Relaxed structures: Cmcm TaB(001) on R-3m GeSb2Te4(0001)

9 cells of TaB(001) on 8 of GeSb2Te4(0001), with [010] along [1-210]; the film is strained by +0.2% and −1.7% in the plane and +0.4% along its normal. The learned potential PET-MAD placed the film on the substrate, for up to three pairs of terminations. DFT then relaxed up to 6 Å on each side of the interface, with the rest of the substrate held and the rest of the film rigid, and the same atoms of each slab alone.

The interface (72 B, 16 Ge, 32 Sb, 72 Ta and 64 Te atoms), relaxed in r2SCAN+rVV10:
256
Lattice="-8.5197 0 0 4.2598 -14.7565 0 0 0 51.2" pbc="T T F"
Te -4.258 -12.296 6.549
Te 0.002 -12.296 6.549
Te -2.128 -8.607 6.549
Te 2.132 -8.607 6.549
Te -4.258 -4.918 6.549
Te 0.002 -4.918 6.549
Te -6.388 -1.229 6.549
Te -2.128 -1.229 6.549
Sb -2.124 -13.525 8.248
Sb 2.136 -13.525 8.248
Sb -4.254 -9.835 8.248
Sb 0.006 -9.835 8.248
Sb -6.384 -6.146 8.248
Sb -2.124 -6.146 8.248
Sb -4.254 -2.457 8.248
Sb 0.006 -2.457 8.248
Te -4.259 -14.754 10.258
Te 0.001 -14.754 10.258
Te -2.129 -11.065 10.258
Te 2.131 -11.065 10.258
Te -4.258 -7.376 10.258
Te 0.001 -7.376 10.258
Te -6.388 -3.687 10.258
Te -2.129 -3.687 10.258
Ge -4.26 -12.297 11.915
Ge 0 -12.297 11.915
Ge -2.13 -8.608 11.915
Ge 2.13 -8.608 11.915
Ge -4.26 -4.919 11.915
Ge 0 -4.919 11.915
Ge -6.39 -1.23 11.915
Ge -2.13 -1.23 11.915
Te -2.13 -13.527 13.604
Te 2.13 -13.527 13.604
Te -4.26 -9.838 13.604
Te 0 -9.838 13.604
Te -6.39 -6.149 13.604
Te -2.13 -6.149 13.604
Te -4.26 -2.459 13.604
Te 0 -2.459 13.604
Sb -2.13 -11.067 15.612
Sb 2.13 -11.067 15.612
Sb -4.26 -7.378 15.612
Sb 0 -7.378 15.612
Sb -6.39 -3.689 15.612
Sb -2.13 -3.689 15.612
Sb -4.26 0 15.612
Sb 0 0 15.612
Te -4.26 -12.297 17.312
Te 0 -12.297 17.312
Te -2.13 -8.608 17.312
Te 2.13 -8.608 17.312
Te -4.26 -4.919 17.312
Te 0 -4.919 17.312
Te -6.39 -1.23 17.312
Te -2.13 -1.23 17.312
Te -2.13 -13.527 20.267
Te 2.13 -13.527 20.267
Te -4.26 -9.838 20.267
Te 0 -9.838 20.267
Te -6.39 -6.149 20.267
Te -2.13 -6.149 20.267
Te -4.26 -2.459 20.267
Te 0 -2.459 20.267
Sb -2.13 -11.067 21.967
Sb 2.13 -11.067 21.967
Sb -4.26 -7.378 21.967
Sb 0 -7.378 21.967
Sb -6.39 -3.689 21.967
Sb -2.13 -3.689 21.967
Sb -4.26 0 21.967
Sb 0 0 21.967
Te -4.26 -12.297 23.976
Te 0 -12.297 23.976
Te -2.13 -8.608 23.976
Te 2.13 -8.608 23.976
Te -4.26 -4.919 23.976
Te 0 -4.919 23.976
Te -6.39 -1.23 23.976
Te -2.13 -1.23 23.976
Ge -2.13 -13.527 25.665
Ge 2.13 -13.527 25.665
Ge -4.26 -9.838 25.665
Ge 0 -9.838 25.665
Ge -6.39 -6.149 25.665
Ge -2.13 -6.149 25.665
Ge -4.26 -2.459 25.665
Ge 0 -2.459 25.665
Te -2.125 -11.035 27.11
Te -0.03 -7.361 27.199
Te -6.304 -3.657 27.339
Te -2.051 -3.736 27.296
Te -4.244 -14.72 27.431
Te -4.222 -7.348 27.361
Te -4.263 -0.026 27.365
Te 1.989 -10.916 27.465
Sb -4.388 -5.181 29.201
Sb -0.167 -4.99 29.167
Sb -4.02 -12.103 29.297
Sb -6.056 -1.472 29.295
Sb -1.895 -1.208 29.32
Sb 1.715 -8.749 29.441
Sb -1.134 -11.956 29.594
Sb -1.108 -9.089 30.62
Te -2.052 -6.206 30.906
Te 2.573 -13.665 30.994
Te -0.01 -2.628 31.032
Te -4.547 -9.528 31.29
Te -4.228 -2.598 31.384
Te -6.292 -5.994 31.481
Te -2.105 -14.194 31.709
Te 0.73 -11.08 32.23
Ta -1.13 -9.357 33.636
Ta -5.382 -7.726 33.585
Ta -1.182 -6.036 33.623
Ta -5.376 -4.339 33.602
Ta 3.115 -14.255 33.678
Ta -1.098 -12.578 33.735
Ta -5.321 -10.949 33.662
Ta -1.106 -2.759 33.668
Ta -5.348 -1.193 33.652
B -2.872 -14.255 33.831
B -2.769 -10.971 33.81
B 1.472 -9.302 33.805
B -2.783 -7.7 33.789
B 1.388 -6.046 33.798
B -2.764 -4.38 33.794
B -7.055 -2.764 33.806
B -2.753 -1.134 33.811
B 1.49 -12.629 33.851
B -1.763 -14.259 35.25
Ta 0.7 -14.261 35.235
Ta -3.546 -9.321 35.231
Ta 0.692 -7.696 35.209
Ta -3.569 -6.051 35.188
B -6.023 -6.045 35.198
Ta 0.691 -4.402 35.217
Ta -3.545 -2.771 35.236
Ta -7.83 -1.154 35.248
Ta -3.567 -12.59 35.256
B 2.511 -12.595 35.29
B -1.77 -10.958 35.313
Ta 0.71 -10.961 35.282
B 2.506 -9.33 35.257
B -1.753 -7.686 35.254
B -1.757 -4.408 35.273
B -6.033 -2.776 35.287
B -1.751 -1.136 35.296
B -2.832 -14.247 36.844
Ta 3.185 -14.247 36.846
Ta -5.334 -10.959 36.842
Ta -1.077 -9.312 36.838
Ta -5.343 -7.678 36.814
B -2.838 -7.678 36.841
Ta -1.08 -6.048 36.826
B 1.424 -6.049 36.833
Ta -5.34 -4.423 36.82
B -2.835 -4.414 36.846
Ta -1.075 -2.778 36.842
Ta -5.337 -1.13 36.836
Ta -1.077 -12.608 36.851
B 1.432 -12.606 36.865
B -2.83 -10.957 36.866
B 1.426 -9.322 36.859
B -7.09 -2.774 36.86
B -2.83 -1.132 36.862
B -1.795 -14.251 38.425
Ta 0.708 -14.246 38.426
Ta -3.548 -12.608 38.429
B 2.467 -12.604 38.432
B -1.792 -10.963 38.435
Ta 0.711 -10.961 38.429
Ta -3.55 -9.318 38.423
B 2.468 -9.319 38.427
B -1.794 -7.684 38.427
Ta 0.711 -7.682 38.419
B -6.052 -6.05 38.417
Ta -3.553 -6.046 38.415
B -1.793 -4.413 38.429
Ta 0.71 -4.414 38.42
B -6.051 -2.775 38.424
Ta -3.548 -2.771 38.42
Ta -7.809 -1.13 38.426
B -1.792 -1.132 38.434
B -2.83 -14.239 40.007
Ta 3.189 -14.248 40.008
Ta -1.071 -12.609 40.008
B 1.43 -12.6 40.007
Ta -5.331 -10.969 40.008
B -2.83 -10.96 40.007
Ta -1.071 -9.33 40.008
B 1.43 -9.32 40.007
Ta -5.331 -7.69 40.008
B -2.83 -7.681 40.007
Ta -1.071 -6.05 40.008
B 1.43 -6.041 40.007
Ta -5.331 -4.411 40.008
B -2.83 -4.402 40.007
B -7.09 -2.762 40.007
Ta -1.071 -2.771 40.008
Ta -5.331 -1.132 40.008
B -2.83 -1.122 40.007
B -1.791 -14.247 41.576
Ta 0.712 -14.245 41.586
Ta -3.548 -12.605 41.586
B 2.469 -12.607 41.576
B -1.791 -10.968 41.576
Ta 0.712 -10.966 41.586
Ta -3.548 -9.326 41.586
B 2.469 -9.328 41.576
B -1.791 -7.688 41.576
Ta 0.712 -7.686 41.586
B -6.051 -6.049 41.576
Ta -3.548 -6.047 41.586
B -1.791 -4.409 41.576
Ta 0.712 -4.407 41.586
B -6.051 -2.769 41.576
Ta -3.548 -2.768 41.586
Ta -7.808 -1.128 41.586
B -1.791 -1.13 41.576
B -2.854 -14.246 43.14
B 1.405 -12.607 43.14
B -2.854 -10.967 43.14
B 1.405 -9.327 43.14
B -2.854 -7.688 43.14
B 1.405 -6.048 43.14
B -2.854 -4.409 43.14
B -7.114 -2.769 43.14
B -2.854 -1.129 43.14
Ta 3.195 -14.247 43.211
Ta -1.065 -12.607 43.211
Ta -5.324 -10.967 43.211
Ta -1.065 -9.328 43.211
Ta -5.324 -7.688 43.211
Ta -1.065 -6.049 43.211
Ta -5.324 -4.409 43.211
Ta -1.065 -2.769 43.211
Ta -5.324 -1.13 43.211
B -1.877 -14.247 44.654
Ta 0.766 -14.247 44.714
Ta -3.494 -12.608 44.714
B 2.383 -12.607 44.654
B -1.877 -10.968 44.654
Ta 0.766 -10.968 44.714
Ta -3.494 -9.328 44.714
B 2.383 -9.328 44.654
B -1.876 -7.688 44.654
Ta 0.766 -7.689 44.714
B -6.136 -6.049 44.654
Ta -3.494 -6.049 44.714
B -1.877 -4.409 44.654
Ta 0.766 -4.41 44.714
B -6.136 -2.769 44.654
Ta -3.494 -2.77 44.714
Ta -7.754 -1.13 44.714
B -1.877 -1.13 44.654

The strained slab of Cmcm TaB(001) alone (72 B and 72 Ta atoms), relaxed in r2SCAN+rVV10:
144
Lattice="-8.5197 0 0 4.2598 -14.7565 0 0 0 24" pbc="T T F"
Ta 3.129 -14.194 6.528
Ta -1.131 -12.554 6.528
Ta 3.129 -10.915 6.528
Ta -1.131 -9.275 6.528
Ta -5.391 -7.635 6.528
Ta -1.131 -5.996 6.528
Ta -5.391 -4.356 6.528
Ta -1.131 -2.717 6.528
Ta -5.391 -1.077 6.528
B -2.762 -14.194 6.562
B 1.498 -12.555 6.562
B -2.762 -10.915 6.562
B 1.498 -9.275 6.562
B -2.762 -7.636 6.562
B 1.498 -5.996 6.562
B -2.762 -4.357 6.562
B -7.021 -2.717 6.562
B -2.762 -1.077 6.562
Ta 0.691 -14.196 8.006
Ta -3.569 -12.556 8.006
Ta 0.691 -10.917 8.006
Ta -3.569 -9.277 8.006
Ta 0.691 -7.638 8.006
Ta -3.569 -5.998 8.006
Ta 0.691 -4.358 8.006
Ta -3.569 -2.719 8.006
Ta -7.829 -1.079 8.006
B -1.775 -14.195 8.069
B 2.484 -12.555 8.069
B -1.775 -10.916 8.069
B 2.484 -9.276 8.069
B -1.775 -7.637 8.069
B -6.035 -5.997 8.069
B -1.775 -4.357 8.069
B -6.035 -2.718 8.069
B -1.775 -1.078 8.069
B -2.839 -14.194 9.633
Ta 3.174 -14.193 9.622
Ta -1.086 -12.554 9.622
B 1.421 -12.554 9.633
Ta -5.346 -10.914 9.622
B -2.839 -10.914 9.633
Ta -1.086 -9.274 9.622
B 1.421 -9.275 9.633
Ta -5.346 -7.635 9.622
B -2.839 -7.635 9.633
Ta -1.086 -5.995 9.622
B 1.421 -5.995 9.633
Ta -5.346 -4.356 9.622
B -2.839 -4.356 9.633
B -7.099 -2.716 9.633
Ta -1.086 -2.716 9.622
Ta -5.346 -1.077 9.622
B -2.839 -1.077 9.633
B -1.801 -14.195 11.214
Ta 0.706 -14.195 11.206
Ta -3.554 -12.555 11.206
B 2.459 -12.556 11.214
B -1.801 -10.916 11.214
Ta 0.706 -10.915 11.206
Ta -3.554 -9.276 11.206
B 2.459 -9.277 11.214
B -1.801 -7.637 11.214
Ta 0.706 -7.636 11.206
B -6.061 -5.997 11.214
Ta -3.554 -5.997 11.206
B -1.801 -4.358 11.214
Ta 0.706 -4.357 11.206
B -6.061 -2.718 11.214
Ta -3.554 -2.717 11.206
Ta -7.814 -1.078 11.206
B -1.801 -1.079 11.214
B -2.832 -14.188 12.787
Ta 3.187 -14.197 12.788
Ta -1.073 -12.557 12.788
B 1.428 -12.548 12.787
Ta -5.333 -10.918 12.788
B -2.832 -10.909 12.787
Ta -1.073 -9.278 12.788
B 1.427 -9.269 12.787
Ta -5.333 -7.639 12.788
B -2.832 -7.63 12.787
Ta -1.073 -5.999 12.788
B 1.428 -5.99 12.787
Ta -5.333 -4.359 12.788
B -2.832 -4.35 12.787
B -7.092 -2.711 12.787
Ta -1.073 -2.72 12.788
Ta -5.333 -1.08 12.788
B -2.832 -1.071 12.787
B -1.793 -14.195 14.356
Ta 0.709 -14.194 14.366
Ta -3.55 -12.554 14.366
B 2.467 -12.556 14.356
B -1.793 -10.916 14.356
Ta 0.709 -10.914 14.366
Ta -3.55 -9.275 14.366
B 2.467 -9.277 14.356
B -1.793 -7.637 14.356
Ta 0.709 -7.635 14.366
B -6.053 -5.997 14.356
Ta -3.55 -5.995 14.366
B -1.793 -4.358 14.356
Ta 0.709 -4.356 14.366
B -6.053 -2.718 14.356
Ta -3.55 -2.716 14.366
Ta -7.81 -1.077 14.366
B -1.793 -1.079 14.356
B -2.857 -14.195 15.92
B 1.403 -12.555 15.92
B -2.857 -10.916 15.92
B 1.403 -9.276 15.92
B -2.857 -7.637 15.92
B 1.403 -5.997 15.92
B -2.857 -4.357 15.92
B -7.116 -2.718 15.92
B -2.857 -1.078 15.92
Ta 3.193 -14.195 15.991
Ta -1.067 -12.556 15.991
Ta -5.326 -10.916 15.991
Ta -1.067 -9.277 15.991
Ta -5.326 -7.637 15.991
Ta -1.067 -5.997 15.991
Ta -5.326 -4.358 15.991
Ta -1.067 -2.718 15.991
Ta -5.327 -1.079 15.991
B -1.879 -14.195 17.435
B 2.381 -12.556 17.435
B -1.879 -10.916 17.435
B 2.381 -9.277 17.435
B -1.879 -7.637 17.435
B -6.138 -5.997 17.435
B -1.879 -4.358 17.435
B -6.138 -2.718 17.435
B -1.879 -1.079 17.435
Ta 0.764 -14.196 17.495
Ta -3.496 -12.556 17.495
Ta 0.764 -10.917 17.495
Ta -3.496 -9.277 17.495
Ta 0.764 -7.638 17.495
Ta -3.496 -5.998 17.495
Ta 0.764 -4.358 17.495
Ta -3.496 -2.719 17.495
Ta -7.756 -1.079 17.495
